Relaxed structures from a DFT study of these cases:
- (cyclopentadienyl)tris(dimethylamido)hafnium adsorbed on a full inhibitor layer of butyl(dimethylamino)dimethylsilane (bound by SiMe2(nBu)(NMe2) → SiC8H20N* + ½ H2; 2.0 per nm²) on bare W(110)
- the reaction HfCp(NMe2)3 → C11H22HfN3* + H* (by C-H scission; HfCp(NMe2)3 = (cyclopentadienyl)tris(dimethylamido)hafnium) at a full inhibitor layer of butyl(dimethylamino)dimethylsilane (bound by SiMe2(nBu)(NMe2) → SiC8H20N* + ½ H2; 2.0 per nm²) on bare W(110)
- the reaction HfCp(NMe2)3 → Hf(C5H5)(NMe2)2* + NMe2* (HfCp(NMe2)3 = (cyclopentadienyl)tris(dimethylamido)hafnium) at a full inhibitor layer of butyl(dimethylamino)dimethylsilane (bound by SiMe2(nBu)(NMe2) → SiC8H20N* + ½ H2; 2.0 per nm²) on bare W(110)
- the reaction [C8H20NSi]* + HfCp(NMe2)3 → NMe2* + [C8H20NSi]Hf(C5H5)(NMe2)2* (HfCp(NMe2)3 = (cyclopentadienyl)tris(dimethylamido)hafnium) at a full inhibitor layer of butyl(dimethylamino)dimethylsilane (bound by SiMe2(nBu)(NMe2) → SiC8H20N* + ½ H2; 2.0 per nm²) on bare W(110)
- (cyclopentadienyl)tris(dimethylamido)hafnium adsorbed on a full inhibitor layer of butyl(dimethylamino)dimethylsilane (bound by SiMe2(nBu)(NMe2) → SiC8H20N* + ½ H2; 2.0 per nm²), less one molecule per cell, on bare W(110)
- the reaction HfCp(NMe2)3 → C11H22HfN3* + H* (by C-H scission; HfCp(NMe2)3 = (cyclopentadienyl)tris(dimethylamido)hafnium) at a full inhibitor layer of butyl(dimethylamino)dimethylsilane (bound by SiMe2(nBu)(NMe2) → SiC8H20N* + ½ H2; 2.0 per nm²), less one molecule per cell, on bare W(110)
- the reaction HfCp(NMe2)3 → Hf(C5H5)(NMe2)2* + NMe2* (HfCp(NMe2)3 = (cyclopentadienyl)tris(dimethylamido)hafnium) at a full inhibitor layer of butyl(dimethylamino)dimethylsilane (bound by SiMe2(nBu)(NMe2) → SiC8H20N* + ½ H2; 2.0 per nm²), less one molecule per cell, on bare W(110)
- the reaction [C8H20NSi]* + HfCp(NMe2)3 → NMe2* + [C8H20NSi]Hf(C5H5)(NMe2)2* (HfCp(NMe2)3 = (cyclopentadienyl)tris(dimethylamido)hafnium) at a full inhibitor layer of butyl(dimethylamino)dimethylsilane (bound by SiMe2(nBu)(NMe2) → SiC8H20N* + ½ H2; 2.0 per nm²), less one molecule per cell, on bare W(110)

They can include metastable forms and reference structures, such as a clean host or a free molecule. Learned potentials proposed many of the starting structures, and made any amorphous part.

A slab (C27H63HfN5Si2W84), relaxed in r2SCAN+rVV10 with the first 42 atoms held:
182
Lattice="12.9382 0 0 -5.9863 11.47 0 0 0 30" pbc="T T F"
W 3.862 0.273 6
W 11.586 0.819 6
W 6.373 1.365 6
W 1.159 1.912 6
W 8.883 2.458 6
W 3.669 3.004 6
W -1.545 3.55 6
W 6.179 4.096 6
W 0.965 4.643 6
W 8.69 5.189 6
W 3.476 5.735 6
W -1.738 6.281 6
W 5.986 6.827 6
W 0.772 7.374 6
W 8.497 7.92 6
W 3.283 8.466 6
W -1.931 9.012 6
W 5.793 9.558 6
W 0.579 10.104 6
W -4.635 10.651 6
W 3.09 11.197 6
W 0 0 8.235
W 7.724 0.546 8.235
W 2.51 1.092 8.235
W 10.235 1.639 8.235
W 5.021 2.185 8.235
W -0.193 2.731 8.235
W 7.531 3.277 8.235
W 2.317 3.823 8.235
W 10.042 4.37 8.235
W 4.828 4.916 8.235
W -0.386 5.462 8.235
W 7.338 6.008 8.235
W 2.124 6.554 8.235
W -3.09 7.101 8.235
W 4.635 7.647 8.235
W -0.579 8.193 8.235
W 7.145 8.739 8.235
W 1.931 9.285 8.235
W -3.283 9.832 8.235
W 4.441 10.378 8.235
W -0.772 10.924 8.235
W 3.284 8.47 10.448
W 3.869 0.281 10.488
W 11.591 0.829 10.485
W 6.375 1.362 10.459
W 1.164 1.914 10.495
W 8.878 2.465 10.474
W 3.678 3.013 10.47
W -1.558 3.541 10.477
W 6.175 4.084 10.477
W 0.954 4.625 10.462
W 8.705 5.208 10.465
W 3.465 5.724 10.469
W -1.729 6.289 10.484
W 5.986 6.824 10.46
W 0.772 7.368 10.475
W 8.501 7.93 10.486
W -1.932 9 10.483
W 5.807 9.575 10.478
W 0.568 10.093 10.469
W -4.63 10.653 10.456
W 3.099 11.212 10.47
W 7.693 0.543 12.611
W 2.556 1.054 12.612
W 7.544 3.303 12.566
W 10.029 4.415 12.619
W -0.384 5.426 12.606
W 7.345 6.037 12.621
W 2.128 6.565 12.563
W 4.629 7.659 12.612
W 7.105 8.771 12.606
W 1.967 9.293 12.601
W 4.45 10.388 12.618
W -0.755 10.889 12.613
W -0.023 0.046 12.722
W 10.182 1.619 12.721
W -0.184 2.719 12.668
W 4.846 4.952 12.69
W -3.117 7.146 12.721
W -0.527 8.166 12.748
W -3.248 9.85 12.671
W 5.051 2.168 12.81
W 2.3 3.839 12.761
C 3.286 2.249 14.641
C -3.288 8.472 14.621
C -0.055 1.235 14.679
H -0.133 2.374 14.744
C 5.03 3.841 14.716
C 3.692 4.584 14.666
H -3.236 9.607 14.715
C 4.751 2.386 14.933
C 2.601 3.571 14.879
H 2.812 1.335 15.02
H 3.58 5.602 15.035
H 7.89 1.444 15.112
N 9.999 1.571 15.093
H 9.177 3.517 15.079
H 5.929 4.305 15.106
H -0.196 5.79 15.113
H 1.36 6.663 15.14
N -0.336 7.925 15.127
H -4.264 8.219 15.056
H 1.51 8.947 15.136
H 4.544 9.951 15.129
H 0.892 1.055 15.201
H 6.969 9.607 15.174
H 2.74 11.349 15.235
H 10.922 3.454 15.389
H 0.108 9.985 15.441
C 0.332 6.663 15.521
C 8.753 0.921 15.556
C 9.972 2.962 15.598
H 1.778 3.737 15.576
C 0.535 9.006 15.647
H 5.27 1.778 15.671
H -2.502 5.512 15.663
Si 11.462 0.722 15.76
Si -2.022 7.933 15.851
C 5.135 10.354 15.973
H 6.098 8.424 16.124
C 6.388 9.481 16.102
H -1.58 10.848 16.272
H 4.526 6.907 16.383
C -2.491 6.237 16.475
H 6.858 2.939 16.602
H 0.371 6.56 16.615
H 8.659 0.975 16.651
H 9.772 2.995 16.675
H 2.973 7.703 16.659
H 0.718 8.889 16.724
H 7.794 4.421 16.862
H 9.424 6.315 16.858
H 4.485 10.236 16.852
Hf 4.019 4.09 16.973
H 1.588 2.027 17.126
C 3.743 7.076 17.131
H -4.755 9.12 17.191
H -5.246 10.793 17.215
C 7.08 3.725 17.328
H -1.854 5.872 17.285
C 7.307 9.769 17.284
C -1.921 10.53 17.265
H -2.955 10.882 17.334
C -1.912 8.999 17.399
C 11.639 1.391 17.518
H -1.03 2.448 17.546
N 3.199 5.824 17.628
N 5.88 4.411 17.76
H 4.199 7.666 17.94
H -1.001 8.676 17.922
H 12.405 0.841 18.065
H 10.704 1.27 18.076
H -2.725 8.677 18.06
H 4.818 0.844 18.204
C 1.907 2.087 18.168
H 7.595 3.248 18.176
H -0.019 10.984 18.158
N 3.116 2.864 18.312
H 6.893 6.175 18.348
C -1.075 11.23 18.328
H 1.497 6.775 18.443
H 2.042 1.058 18.536
C 6.669 9.54 18.649
H 1.081 2.524 18.749
C 2.278 6.05 18.719
H 6.335 8.504 18.746
C 6.219 5.407 18.758
H 5.801 10.183 18.809
H 1.793 5.119 19.013
H 5.325 5.906 19.133
H 7.379 9.737 19.457
H 6.741 4.953 19.615
H 2.792 6.466 19.601
C 3.529 2.894 19.707
H 4.444 3.473 19.831
C -1.456 10.838 19.752
H -1.273 9.778 19.938
H -2.518 11.022 19.938
H 3.709 1.883 20.091
H 2.749 3.345 20.338
H -0.884 11.406 20.487

A slab (C16H40N2Si2W84), relaxed in r2SCAN+rVV10 with the first 42 atoms held:
144
Lattice="12.9382 0 0 -5.9863 11.47 0 0 0 27.5" pbc="T T F"
W 3.862 0.273 6
W 11.586 0.819 6
W 6.373 1.365 6
W 1.159 1.912 6
W 8.883 2.458 6
W 3.669 3.004 6
W -1.545 3.55 6
W 6.179 4.096 6
W 0.965 4.643 6
W 8.69 5.189 6
W 3.476 5.735 6
W -1.738 6.281 6
W 5.986 6.827 6
W 0.772 7.374 6
W 8.497 7.92 6
W 3.283 8.466 6
W -1.931 9.012 6
W 5.793 9.558 6
W 0.579 10.104 6
W -4.635 10.651 6
W 3.09 11.197 6
W 0 0 8.235
W 7.724 0.546 8.235
W 2.51 1.092 8.235
W 10.235 1.639 8.235
W 5.021 2.185 8.235
W -0.193 2.731 8.235
W 7.531 3.277 8.235
W 2.317 3.823 8.235
W 10.042 4.37 8.235
W 4.828 4.916 8.235
W -0.386 5.462 8.235
W 7.338 6.008 8.235
W 2.124 6.554 8.235
W -3.09 7.101 8.235
W 4.635 7.647 8.235
W -0.579 8.193 8.235
W 7.145 8.739 8.235
W 1.931 9.285 8.235
W -3.283 9.832 8.235
W 4.441 10.378 8.235
W -0.772 10.924 8.235
W 3.858 0.265 10.479
W 11.588 0.827 10.482
W 6.376 1.366 10.466
W 1.155 1.903 10.479
W 8.881 2.463 10.472
W 3.672 3.005 10.466
W -1.557 3.543 10.481
W 6.18 4.097 10.472
W 0.957 4.633 10.466
W 8.701 5.2 10.478
W 3.476 5.733 10.468
W -1.726 6.286 10.483
W 5.985 6.826 10.464
W 0.77 7.371 10.474
W 8.5 7.923 10.479
W 3.279 8.466 10.463
W -1.933 8.998 10.486
W 5.799 9.569 10.473
W 0.57 10.092 10.474
W -4.632 10.651 10.456
W 3.098 11.213 10.475
W 7.695 0.546 12.615
W 2.55 1.089 12.617
W 5.019 2.191 12.638
W 7.504 3.308 12.608
W 2.355 3.815 12.632
W 10.029 4.403 12.631
W 4.831 4.913 12.648
W -0.379 5.429 12.619
W 7.317 6.024 12.633
W 2.158 6.528 12.595
W 4.634 7.637 12.629
W 7.098 8.755 12.59
W 1.953 9.285 12.613
W 4.443 10.397 12.627
W -0.771 10.914 12.631
W 12.911 0.025 12.693
W 10.193 1.649 12.735
W -0.139 2.72 12.664
W -3.119 7.133 12.714
W -0.521 8.192 12.749
W -3.265 9.84 12.659
C 0.086 1.192 14.615
C -3.291 8.421 14.598
H -3.573 9.528 14.641
H 0.017 2.331 14.708
H 8.737 7.984 15.036
H 4.402 10.054 14.999
H 1.039 1.024 15.14
N 10.166 1.722 15.115
H -0.531 5.844 15.084
H 1.155 6.437 15.088
N -0.309 7.967 15.141
H 9.502 3.731 15.163
H 1.687 8.66 15.166
H 8.679 0.205 15.257
H 6.751 9.29 15.322
H 8.072 1.87 15.362
H -1.684 3.537 15.384
C 0.151 6.604 15.492
H 4.838 7.708 15.523
H 0.476 9.916 15.502
C 10.283 3.109 15.63
H -2.738 11.327 15.644
H -1.012 11.262 15.558
Si 11.574 0.713 15.696
C 8.886 1.2 15.657
C 0.735 8.876 15.677
H 7.104 6.741 15.812
Si -1.959 8.289 15.876
C 4.994 10.409 15.869
C 6.053 9.351 16.174
C -1.846 11.203 16.271
H -2.505 5.923 16.433
C 5.432 7.979 16.41
H 4.417 1.825 16.62
H 0.197 6.463 16.58
H 10.131 3.135 16.717
C 6.452 6.886 16.681
H 4.264 10.425 16.691
H 8.915 1.154 16.755
H 0.891 8.703 16.751
H 5.967 5.927 16.876
C -2.414 6.856 16.994
H 6.658 9.642 17.043
C -1.881 9.834 16.953
C 4.237 0.926 17.219
H 4.719 8.047 17.241
H 2.115 1.283 17.416
H -3.397 7.072 17.421
C 11.957 1.241 17.463
H -0.544 2.24 17.519
H 7.078 7.134 17.542
H -2.787 9.759 17.571
H -1.046 9.745 17.661
H -1.719 6.699 17.822
H -0.252 0.546 17.889
H 5.111 0.802 17.87
C 2.984 1.129 18.061
H 11.076 1.217 18.109
H 2.777 0.267 18.699
H 3.074 2.003 18.708

A slab (C27H63HfN5Si2W84), relaxed in r2SCAN+rVV10 with the first 42 atoms held:
182
Lattice="12.9382 0 0 -5.9863 11.47 0 0 0 30" pbc="T T F"
W 3.862 0.273 6
W 11.586 0.819 6
W 6.373 1.365 6
W 1.159 1.912 6
W 8.883 2.458 6
W 3.669 3.004 6
W -1.545 3.55 6
W 6.179 4.096 6
W 0.965 4.643 6
W 8.69 5.189 6
W 3.476 5.735 6
W -1.738 6.281 6
W 5.986 6.827 6
W 0.772 7.374 6
W 8.497 7.92 6
W 3.283 8.466 6
W -1.931 9.012 6
W 5.793 9.558 6
W 0.579 10.104 6
W -4.635 10.651 6
W 3.09 11.197 6
W 0 0 8.235
W 7.724 0.546 8.235
W 2.51 1.092 8.235
W 10.235 1.639 8.235
W 5.021 2.185 8.235
W -0.193 2.731 8.235
W 7.531 3.277 8.235
W 2.317 3.823 8.235
W 10.042 4.37 8.235
W 4.828 4.916 8.235
W -0.386 5.462 8.235
W 7.338 6.008 8.235
W 2.124 6.554 8.235
W -3.09 7.101 8.235
W 4.635 7.647 8.235
W -0.579 8.193 8.235
W 7.145 8.739 8.235
W 1.931 9.285 8.235
W -3.283 9.832 8.235
W 4.441 10.378 8.235
W -0.772 10.924 8.235
W 6.393 1.354 10.42
W 0.934 4.639 10.431
W 3.858 0.267 10.484
W 11.591 0.829 10.484
W 1.156 1.904 10.494
W 8.878 2.467 10.478
W 3.674 3.016 10.482
W -1.569 3.543 10.472
W 6.178 4.092 10.48
W 8.697 5.211 10.481
W 3.468 5.725 10.473
W -1.735 6.298 10.478
W 5.975 6.809 10.491
W 0.775 7.374 10.473
W 8.5 7.935 10.491
W 3.291 8.461 10.459
W -1.939 9.001 10.486
W 5.814 9.571 10.476
W 0.576 10.085 10.461
W -4.621 10.673 10.487
W 3.108 11.207 10.463
W 7.704 0.543 12.57
W 5.059 2.155 12.612
W -0.212 2.731 12.646
W 7.51 3.308 12.612
W 2.286 3.82 12.622
W 10.038 4.419 12.619
W -0.394 5.446 12.578
W 2.158 6.567 12.588
W 4.638 7.64 12.63
W 7.123 8.764 12.603
W 1.981 9.287 12.594
W 4.459 10.383 12.613
W -0.758 10.882 12.592
W -0.017 0.048 12.71
W 10.176 1.613 12.734
W 7.338 6.056 12.652
W -0.506 8.174 12.746
W -3.232 9.867 12.704
W 2.6 1.119 12.754
W -3.081 7.17 12.752
W 4.789 4.904 12.932
H 8.281 4.664 13.704
C -0.011 1.28 14.616
C 2.779 2.829 14.633
C 4.079 2.093 14.654
H -0.035 2.421 14.691
C 5.162 3.147 14.676
C 3.109 4.296 14.665
C -3.153 8.417 14.682
H -3.22 9.555 14.751
C 4.575 4.511 14.961
H 1.604 9.233 15.016
H 0.941 1.06 15.12
N 10.029 1.579 15.146
H 1.646 6.992 15.073
H -4.104 8.092 15.131
N -0.162 8.073 15.1
H 7.153 9.801 15.13
H 7.934 1.317 15.223
H 6.109 2.905 15.16
H 2.406 4.961 15.165
H 0.183 5.963 15.172
H 4.193 1.253 15.332
H 2.004 2.524 15.324
H 9.012 3.423 15.267
H 10.777 3.55 15.321
H 4.712 10.024 15.252
H 0.133 10.176 15.325
H 2.879 11.283 15.341
C 0.641 6.897 15.51
C 0.634 9.236 15.547
C 8.839 0.857 15.649
C 9.921 2.963 15.66
Si 11.559 0.822 15.775
H -2.099 5.535 15.76
H 6.587 6.336 15.933
Si -1.813 7.99 15.893
H 4.56 7.498 16.079
C 6.641 9.66 16.098
C 5.335 10.46 16.052
H 8.09 5.472 16.177
H 6.411 8.593 16.154
H -1.632 10.89 16.209
C -2.065 6.268 16.565
H 0.765 6.861 16.601
H 0.863 9.171 16.619
H 8.772 0.923 16.745
C 7.251 5.942 16.712
H 3.11 8.297 16.661
H 9.876 2.983 16.754
C 3.968 7.688 16.983
H 4.759 10.331 16.975
Hf 4.593 4.77 17.118
H -3.022 6.242 17.088
H -4.417 9.402 17.054
H -4.983 11.047 17.105
H 2.598 2.007 17.16
C 7.624 10.007 17.208
H -1.289 5.981 17.279
H 7.653 6.797 17.282
C -1.749 10.614 17.264
H -0.807 2.665 17.386
C -1.705 9.083 17.431
C 11.89 1.602 17.462
H -2.745 10.971 17.538
N 6.562 4.992 17.564
N 3.54 6.451 17.595
H 4.569 8.302 17.669
H 0.294 11.085 17.77
H 5.182 0.977 17.878
H -0.198 1.107 17.936
H -0.78 8.781 17.942
H 11.04 1.498 18.144
H 8.305 3.944 18.114
H -2.503 8.749 18.105
C -0.713 11.375 18.092
C 2.731 2.323 18.195
N 3.728 3.361 18.292
H 1.804 7.316 18.431
H 1.757 2.666 18.577
C 7.43 4.432 18.569
C 7.1 9.761 18.617
C 2.668 6.695 18.72
H 6.82 8.711 18.746
H 3.011 1.438 18.781
H 6.219 10.367 18.839
H 2.281 5.758 19.124
H 6.905 3.678 19.161
H 7.815 5.2 19.259
H -5.078 9.997 19.366
H 3.179 7.237 19.534
C -0.847 11.14 19.592
C 4.053 3.65 19.681
H 4.716 4.524 19.758
H -0.693 10.089 19.849
H -1.842 11.419 19.948
H 5.87 0.256 20.153
H 4.566 2.807 20.165
H 3.154 3.879 20.272

A slab (C27H63HfN5Si2W84), relaxed in r2SCAN+rVV10 with the first 42 atoms held:
182
Lattice="12.9382 0 0 -5.9863 11.47 0 0 0 30" pbc="T T F"
W 3.862 0.273 6
W 11.586 0.819 6
W 6.373 1.365 6
W 1.159 1.912 6
W 8.883 2.458 6
W 3.669 3.004 6
W -1.545 3.55 6
W 6.179 4.096 6
W 0.965 4.643 6
W 8.69 5.189 6
W 3.476 5.735 6
W -1.738 6.281 6
W 5.986 6.827 6
W 0.772 7.374 6
W 8.497 7.92 6
W 3.283 8.466 6
W -1.931 9.012 6
W 5.793 9.558 6
W 0.579 10.104 6
W -4.635 10.651 6
W 3.09 11.197 6
W 0 0 8.235
W 7.724 0.546 8.235
W 2.51 1.092 8.235
W 10.235 1.639 8.235
W 5.021 2.185 8.235
W -0.193 2.731 8.235
W 7.531 3.277 8.235
W 2.317 3.823 8.235
W 10.042 4.37 8.235
W 4.828 4.916 8.235
W -0.386 5.462 8.235
W 7.338 6.008 8.235
W 2.124 6.554 8.235
W -3.09 7.101 8.235
W 4.635 7.647 8.235
W -0.579 8.193 8.235
W 7.145 8.739 8.235
W 1.931 9.285 8.235
W -3.283 9.832 8.235
W 4.441 10.378 8.235
W -0.772 10.924 8.235
W 3.868 0.279 10.475
W 11.579 0.822 10.475
W 6.379 1.353 10.452
W 1.156 1.915 10.487
W 8.868 2.454 10.467
W 3.666 3 10.481
W -1.561 3.542 10.471
W 6.166 4.077 10.49
W 0.953 4.64 10.453
W 8.698 5.193 10.473
W 3.466 5.717 10.486
W -1.728 6.294 10.469
W 5.991 6.822 10.462
W 0.776 7.373 10.466
W 8.497 7.924 10.48
W 3.288 8.458 10.463
W -1.936 9 10.469
W 5.802 9.563 10.485
W 0.568 10.087 10.477
W -4.624 10.661 10.469
W 3.097 11.199 10.475
W 12.902 0.007 12.647
W 7.731 0.523 12.633
W -0.226 2.792 12.623
W 7.552 3.247 12.612
W 10.045 4.404 12.63
W -0.395 5.472 12.586
W 7.311 6.005 12.65
W 2.134 6.555 12.611
W 4.641 7.627 12.629
W 7.111 8.736 12.643
W 1.96 9.266 12.604
W -3.261 9.858 12.641
W 4.424 10.322 12.646
W -0.773 10.885 12.578
W 2.51 1.074 12.73
W 10.248 1.597 12.69
W 5.031 2.166 12.737
W 4.844 4.973 12.712
W -3.112 7.154 12.67
W 2.29 3.808 12.755
W -0.562 8.178 12.774
H 8.336 4.625 13.691
C 11.869 1.448 14.313
C 4.149 3.846 14.418
C -3.555 8.482 14.512
H 12.586 0.569 14.564
H -0.457 2.367 14.625
H -3.226 9.558 14.709
H 7.501 0.805 14.826
C 3.673 1.538 14.804
C 2.395 2.276 14.825
C 4.782 2.512 14.817
C 2.685 3.719 14.843
H 8.381 8.425 14.977
N -0.643 8.152 15.145
H -1.876 5.196 15.205
H 3.747 0.58 15.302
H 1.536 1.864 15.344
H -1.003 10.236 15.334
H 5.694 2.406 15.408
H 8.005 3.185 15.421
H 2.132 4.449 15.423
H 0.18 6.196 15.363
H 0.698 9.759 15.355
H 5.046 10.283 15.386
H 5.519 6.778 15.519
H 1.348 7.518 15.477
H 2.581 10.994 15.499
H 7.255 6.538 15.581
C 8.12 0.491 15.718
C 0.334 7.207 15.745
Si -2.326 7.655 15.665
C -0.299 9.483 15.701
H 9.453 5.522 15.827
Si 10.799 1.201 15.909
C -2.433 5.805 15.921
N 9.097 1.48 16.046
C 6.35 6.606 16.212
C 8.493 2.76 16.318
C 5.069 10.859 16.326
H 7.382 0.382 16.526
Hf 4.508 4.3 16.639
H -1.251 3.392 16.663
H 9.238 3.478 16.655
H -5.752 11.227 16.667
H 0.238 7.205 16.839
H 6.45 7.5 16.847
H -0.315 9.472 16.799
H 6.718 9.559 16.847
H -2.106 5.564 16.94
H 4.229 10.487 16.919
H 5.165 1.066 16.979
N 6.148 5.417 17.007
C 11.616 2.395 17.104
H 7.725 2.66 17.096
C 6.387 10.583 17.058
H -2.455 10.398 17.223
H -0.301 2.065 17.313
C -2.59 8.238 17.446
H -4.077 9.78 17.406
N 3.077 5.465 17.536
H 4.121 7.283 17.641
H 1.799 3.797 17.694
H 8.14 5.323 17.709
H 0.957 5.351 17.713
H -3.329 7.529 17.842
C -3.051 9.656 17.764
H 2.376 7.435 17.871
C 5.037 1.421 18
N 4.709 2.829 18.038
C 1.873 4.834 18.038
H -1.667 8.005 18
H 11.082 2.477 18.054
C 7.108 5.329 18.086
C 3.248 6.795 18.077
H 4.246 0.819 18.47
H 5.967 1.21 18.553
C 6.275 10.763 18.573
H 6.956 4.42 18.668
H 11.809 0.265 18.794
H 7.02 6.194 18.763
H 4.431 9.643 18.898
H 5.896 8.678 19.043
H 7.278 10.789 19.009
H 1.857 4.813 19.139
H 3.381 6.782 19.173
C 5.465 9.662 19.249
C -2.995 9.98 19.26
C 4.525 3.238 19.425
H -3.394 10.988 19.42
H 4.313 4.306 19.497
H -1.945 10.017 19.578
H 8.164 8.845 19.776
H 3.696 2.691 19.898
H 5.428 3.034 20.019
H -3.268 8.009 20.143
C -3.752 8.988 20.135
H 5.441 9.795 20.333
H -3.807 9.336 21.168

A slab (C16H40N2Si2W84), relaxed in r2SCAN+rVV10 with the first 42 atoms held:
144
Lattice="12.9382 0 0 -5.9863 11.47 0 0 0 27.5" pbc="T T F"
W 3.862 0.273 6
W 11.586 0.819 6
W 6.373 1.365 6
W 1.159 1.912 6
W 8.883 2.458 6
W 3.669 3.004 6
W -1.545 3.55 6
W 6.179 4.096 6
W 0.965 4.643 6
W 8.69 5.189 6
W 3.476 5.735 6
W -1.738 6.281 6
W 5.986 6.827 6
W 0.772 7.374 6
W 8.497 7.92 6
W 3.283 8.466 6
W -1.931 9.012 6
W 5.793 9.558 6
W 0.579 10.104 6
W -4.635 10.651 6
W 3.09 11.197 6
W 0 0 8.235
W 7.724 0.546 8.235
W 2.51 1.092 8.235
W 10.235 1.639 8.235
W 5.021 2.185 8.235
W -0.193 2.731 8.235
W 7.531 3.277 8.235
W 2.317 3.823 8.235
W 10.042 4.37 8.235
W 4.828 4.916 8.235
W -0.386 5.462 8.235
W 7.338 6.008 8.235
W 2.124 6.554 8.235
W -3.09 7.101 8.235
W 4.635 7.647 8.235
W -0.579 8.193 8.235
W 7.145 8.739 8.235
W 1.931 9.285 8.235
W -3.283 9.832 8.235
W 4.441 10.378 8.235
W -0.772 10.924 8.235
W 3.858 0.271 10.47
W 11.581 0.825 10.483
W 6.375 1.363 10.468
W 1.155 1.906 10.478
W 8.872 2.456 10.467
W 3.67 3.004 10.476
W -1.557 3.542 10.474
W 6.178 4.095 10.474
W 0.965 4.639 10.469
W 8.701 5.194 10.471
W 3.476 5.734 10.475
W -1.726 6.292 10.472
W 5.987 6.823 10.472
W 0.773 7.373 10.465
W 8.497 7.92 10.481
W 3.283 8.462 10.466
W -1.934 9.003 10.48
W 5.795 9.559 10.485
W 0.57 10.091 10.476
W -4.63 10.643 10.459
W 3.094 11.206 10.474
W 2.509 1.1 12.63
W 5.019 2.187 12.63
W 7.545 3.278 12.618
W 2.316 3.816 12.645
W 10.034 4.397 12.621
W 4.831 4.901 12.649
W -0.388 5.458 12.601
W 7.302 5.993 12.634
W 2.138 6.538 12.625
W 4.639 7.627 12.643
W 1.943 9.263 12.603
W -3.276 9.87 12.639
W 4.421 10.331 12.64
W -0.786 10.921 12.608
W 6.926 11.468 12.649
W 7.729 0.532 12.656
W 10.258 1.618 12.692
W -0.179 2.777 12.666
W -3.133 7.136 12.671
W 7.107 8.733 12.654
W -0.568 8.184 12.771
C 11.869 1.438 14.325
C -3.605 8.501 14.497
H 12.534 0.527 14.58
H -0.405 2.305 14.668
H -3.334 9.592 14.697
H 7.483 0.978 14.766
H 8.329 8.403 14.957
N -0.67 8.15 15.142
H 8.158 3.35 15.29
H -2.134 5.262 15.314
H 0.783 9.662 15.326
H -0.88 10.267 15.291
H 0.032 6.146 15.378
H 4.809 10.296 15.364
H 1.279 7.395 15.457
H 2.475 11.113 15.508
C 8.059 0.638 15.681
C 0.253 7.149 15.744
Si -2.373 7.752 15.699
C -0.235 9.468 15.671
Si 10.765 1.222 15.91
N 9.075 1.581 16.025
C -2.582 5.933 16.049
H 9.279 5.739 16.051
C 8.541 2.905 16.231
C 4.95 10.864 16.3
H 7.275 0.593 16.45
H 7.103 11.101 16.477
H 9.306 3.574 16.619
H -1.251 3.382 16.699
H 6.556 9.458 16.683
H 0.177 7.161 16.841
H -0.252 9.482 16.767
H -2.499 10.605 16.81
H 7.705 2.87 16.94
C 6.303 10.499 16.924
H -2.189 5.698 17.044
H 4.137 10.544 16.96
C 11.618 2.373 17.115
H -0.296 2.034 17.292
H -4.062 10.055 17.345
C -2.582 8.509 17.417
C -2.992 9.976 17.558
H -3.323 7.876 17.921
H -1.646 8.318 17.963
H 11.102 2.432 18.075
C 6.305 10.677 18.445
H 11.764 0.131 18.703
H 4.637 9.335 18.84
H -5.609 10.806 18.801
C -2.702 10.56 18.944
H 2.886 0.109 18.986
H 6.221 8.581 18.986
H -1.616 10.653 19.066
C 5.663 9.502 19.174
H -4.334 9.559 19.981
C -3.263 9.739 20.1
H -2.776 8.765 20.172
H 5.637 9.665 20.253
H -3.116 10.252 21.052
